Crystal record: Ca2ScBiO6 (R-3)

This crystal was derived from Ba2ScBiO6 (R-3; itself a constructed crystal) by replacing Ba by Ca.

How was it computed?
The geometry is from PBEsol (our DFT code, 420 eV cutoff) under symmetry constraints. Values from the hybrid HSE06 (our DFT code) and the machine-learned potential MACE-MPA-0+D3(BJ) follow a separate relaxation.

Computing times, on virtual CPUs of a shared AMD EPYC server
Method | k-points | One run
PBEsol (our DFT code) | 5×5×5 | 13 s on 1 CPU
r2SCAN (our DFT code) | 5×5×5 | 13 s on 1 CPU
HSE06 (our DFT code) | 3×3×3 | 32 s on 1 CPU
DD-RSH-CAM (VASP) | 3×3×3 | not given
MACE-MPA-0+D3(BJ) | n/a | under 1 s on 1 CPU
One run is the wall time to compute the 10-atom cell from scratch, at fixed geometry with those k-points, plus any analysis of its bands, orbitals and charges, which differs between methods. One run of DD-RSH-CAM (VASP) leaves out the run for its permittivity. Semilocal runs correct the energies, forces and stresses of HSE06 (our DFT code) for a coarse k-mesh, and a single run's time leaves them out.

Spin-orbit coupling is left out of the properties listed below, though the crystal holds Bi. The HSE06 k-mesh is coarse, which can put its gap about 0.05 eV off.

Where are the atoms?
The crystal is trigonal (R-3). Its primitive cell in POSCAR format:
Ca2ScBiO6
1.0
2.8395 1.6394 4.7001
-2.8395 1.6394 4.7001
0 -3.2788 4.7001
O Sc Ca Bi
6 1 2 1
Direct
0.2338 0.6513 0.8483
0.7662 0.3487 0.1517
0.8483 0.2338 0.6513
0.1517 0.7662 0.3487
0.6513 0.8483 0.2338
0.3487 0.1517 0.7662
0.5 0.5 0.5
0.2289 0.2289 0.2289
0.7711 0.7711 0.7711
0 0 0

What does the calculation predict?
Property | Method and value
Band gap (eV) | PBEsol gives 2.34, HSE06 gives 4.07
Formation energy (eV/atom) | PBEsol gives −2.501, HSE06 gives −2.468, MACE-MPA-0+D3(BJ) gives −2.679
Volume per atom (Å³) | PBEsol gives 13.13, HSE06 gives 13.09, MACE-MPA-0+D3(BJ) gives 13.42
Mean static permittivity | PBEsol gives 25.9

In PBEsol the gap is indirect; the valence edge is mainly O p; the conduction edge is mainly O p, Bi s and Sc d. r2SCAN in our DFT code disagrees on the mean static permittivity, giving 37.1.

What is known of its stability?
At 0 K, PBEsol finds no imaginary vibration at the zone centre, though MACE-MPA-0+D3(BJ) finds it unstable, with imaginary vibration at the zone centre (down to 33i cm⁻¹).